Relaxed structures from a DFT study of an adlayer of acac on Ir(211)

They can include metastable forms and reference structures, such as a clean host or a free molecule. Learned potentials proposed many of the starting structures, and made any amorphous part.

A slab (C25H35Ir72O10), relaxed in rev-vdW-DF2 with the first 36 atoms held:
142
Lattice="10.5678 0 0 -2.1136 10.3543 0 0 0 30" pbc="T T F"
Ir 9.511 0.863 6
Ir 7.397 2.589 6
Ir 5.284 4.314 6
Ir 3.17 6.04 6
Ir 1.057 7.766 6
Ir -1.057 9.492 6
Ir 3.523 0 6.788
Ir 1.409 1.726 6.788
Ir -0.705 3.451 6.788
Ir 7.75 5.177 6.788
Ir 5.636 6.903 6.788
Ir 3.523 8.629 6.788
Ir 5.988 0.863 7.575
Ir 3.875 2.589 7.575
Ir 1.761 4.314 7.575
Ir -0.352 6.04 7.575
Ir 8.102 7.766 7.575
Ir 5.988 9.492 7.575
Ir 0 0 8.363
Ir 8.454 1.726 8.363
Ir 6.341 3.451 8.363
Ir 4.227 5.177 8.363
Ir 2.114 6.903 8.363
Ir 0 8.629 8.363
Ir 2.466 0.863 9.151
Ir 0.352 2.589 9.151
Ir 8.806 4.314 9.151
Ir 6.693 6.04 9.151
Ir 4.579 7.766 9.151
Ir 2.466 9.492 9.151
Ir 7.045 0 9.938
Ir 4.932 1.726 9.938
Ir 2.818 3.451 9.938
Ir 0.705 5.177 9.938
Ir -1.409 6.903 9.938
Ir 7.045 8.629 9.938
Ir 9.502 0.847 10.7
Ir 7.382 2.573 10.692
Ir 5.269 4.3 10.695
Ir 3.157 6.031 10.701
Ir 1.04 7.756 10.726
Ir -1.055 9.473 10.72
Ir 1.395 1.7 11.484
Ir 9.85 3.425 11.472
Ir 7.738 5.155 11.453
Ir 5.617 6.88 11.473
Ir 3.519 8.605 11.503
Ir 1.396 10.324 11.514
Ir 5.997 0.878 12.327
Ir 3.874 2.587 12.317
Ir 1.751 4.305 12.287
Ir -0.344 6.059 12.287
Ir 8.102 7.76 12.259
Ir 5.977 9.493 12.317
Ir 4.22 5.171 13.049
Ir 8.449 1.733 13.071
Ir 6.354 3.459 13.077
Ir 2.107 6.888 13.085
Ir 8.445 10.34 13.072
Ir 0.034 8.643 13.293
Ir 8.773 4.306 13.736
Ir 2.471 0.906 13.817
Ir 0.322 2.572 13.796
Ir 6.653 5.991 13.784
Ir 4.603 7.731 13.825
Ir 2.53 9.536 13.806
Ir 2.817 3.515 14.539
Ir 7.101 8.66 14.522
Ir 7.089 0.024 14.604
Ir 4.97 1.809 14.606
Ir 0.623 5.095 14.557
Ir 8.999 6.73 14.687
C -0.026 8.471 15.428
O 2.302 8.896 15.737
O 1.939 0.494 15.776
O -0.193 2.152 15.807
O 4.397 7.077 15.843
C 6.461 5.799 15.857
H -0.669 7.645 15.964
C 1.307 8.19 16.056
H 6.623 4.753 16.166
C -0.402 9.697 16.215
C 5.181 6.291 16.423
C 7.621 6.697 16.365
O 7.189 8.029 16.424
O 5.489 2.364 16.486
O 7.492 0.148 16.587
O 2.74 3.772 16.58
C 0.415 4.385 16.553
C -0.24 3.04 16.684
H 2.282 6.612 17.018
C 1.742 4.194 17.223
H -0.172 5.055 17.193
C 1.468 7.316 17.233
H 3.224 1.413 17.296
H 0.55 6.781 17.476
H 3.209 9.543 17.523
H -1.77 8.943 17.634
C -0.86 9.559 17.62
H 8.739 2.114 17.735
C 5.122 2.18 17.737
H 4.513 4.79 17.724
H 8.356 5.184 17.725
C 8.2 6.269 17.707
C 4.816 5.847 17.801
C 5.248 9.932 17.765
H 9.148 6.773 17.938
H 7.317 10.328 17.948
C 9.647 2.682 17.967
H 1.088 0.188 18.072
C 3.916 1.627 18.111
H 1.788 7.917 18.117
H 6.806 3.418 18.155
H 4.001 6.449 18.215
H -0.092 9.055 18.23
C 4.038 9.452 18.222
H 5.685 5.881 18.471
H 7.505 6.532 18.525
H -0.245 2.036 18.555
H 9.414 3.563 18.578
C 6.511 9.963 18.582
C 6.15 2.728 18.699
C 1.856 4.388 18.702
H 6.778 8.962 18.942
H 2.898 4.47 19.025
H 1.285 5.262 19.042
H 6.771 1.911 19.099
H 1.445 3.489 19.196
C 3.354 1.484 19.431
H 8.535 0.267 19.461
H 5.698 3.253 19.549
C 3.683 8.913 19.507
O 2.112 1.397 19.575
O 2.494 8.583 19.737
H 5.487 8.022 20.348
H 5.226 1.086 20.516
C 4.675 8.706 20.64
C 4.2 1.429 20.689
H 5.148 9.647 20.954
H 4.238 2.428 21.158
H 3.702 0.752 21.394
H 4.132 8.277 21.489

A slab (Ir72), relaxed in rev-vdW-DF2 with the first 36 atoms held:
72
Lattice="10.5678 0 0 -2.1136 10.3543 0 0 0 30" pbc="T T F"
Ir 9.511 0.863 6
Ir 7.397 2.589 6
Ir 5.284 4.314 6
Ir 3.17 6.04 6
Ir 1.057 7.766 6
Ir -1.057 9.492 6
Ir 3.523 0 6.788
Ir 1.409 1.726 6.788
Ir -0.705 3.451 6.788
Ir 7.75 5.177 6.788
Ir 5.636 6.903 6.788
Ir 3.523 8.629 6.788
Ir 5.988 0.863 7.575
Ir 3.875 2.589 7.575
Ir 1.761 4.314 7.575
Ir -0.352 6.04 7.575
Ir 8.102 7.766 7.575
Ir 5.988 9.492 7.575
Ir 0 0 8.363
Ir 8.454 1.726 8.363
Ir 6.341 3.451 8.363
Ir 4.227 5.177 8.363
Ir 2.114 6.903 8.363
Ir 0 8.629 8.363
Ir 2.466 0.863 9.151
Ir 0.352 2.589 9.151
Ir 8.806 4.314 9.151
Ir 6.693 6.04 9.151
Ir 4.579 7.766 9.151
Ir 2.466 9.492 9.151
Ir 7.045 0 9.938
Ir 4.932 1.726 9.938
Ir 2.818 3.451 9.938
Ir 0.705 5.177 9.938
Ir -1.409 6.903 9.938
Ir 7.045 8.629 9.938
Ir 9.497 0.845 10.72
Ir 7.383 2.571 10.72
Ir 5.27 4.297 10.72
Ir 3.156 6.022 10.72
Ir 1.042 7.748 10.72
Ir -1.071 9.474 10.72
Ir 1.387 1.699 11.455
Ir 9.841 3.425 11.455
Ir 7.728 5.151 11.455
Ir 5.615 6.876 11.455
Ir 3.501 8.602 11.455
Ir 1.387 10.328 11.455
Ir 5.994 0.869 12.255
Ir 3.88 2.595 12.255
Ir 1.767 4.321 12.255
Ir -0.347 6.046 12.255
Ir 8.107 7.772 12.255
Ir 5.994 9.498 12.255
Ir 8.454 1.725 13.149
Ir 6.341 3.45 13.15
Ir 2.113 6.902 13.149
Ir 0 8.628 13.149
Ir -0.001 -0.001 13.152
Ir 4.227 5.176 13.151
Ir 2.455 0.85 13.777
Ir 0.342 2.576 13.777
Ir 8.797 4.302 13.778
Ir 6.683 6.028 13.778
Ir 4.57 7.753 13.778
Ir 2.455 9.479 13.778
Ir 4.872 1.652 14.499
Ir 2.76 3.379 14.499
Ir 0.645 5.104 14.5
Ir 9.099 6.83 14.5
Ir 6.986 8.556 14.499
Ir 4.872 10.281 14.5
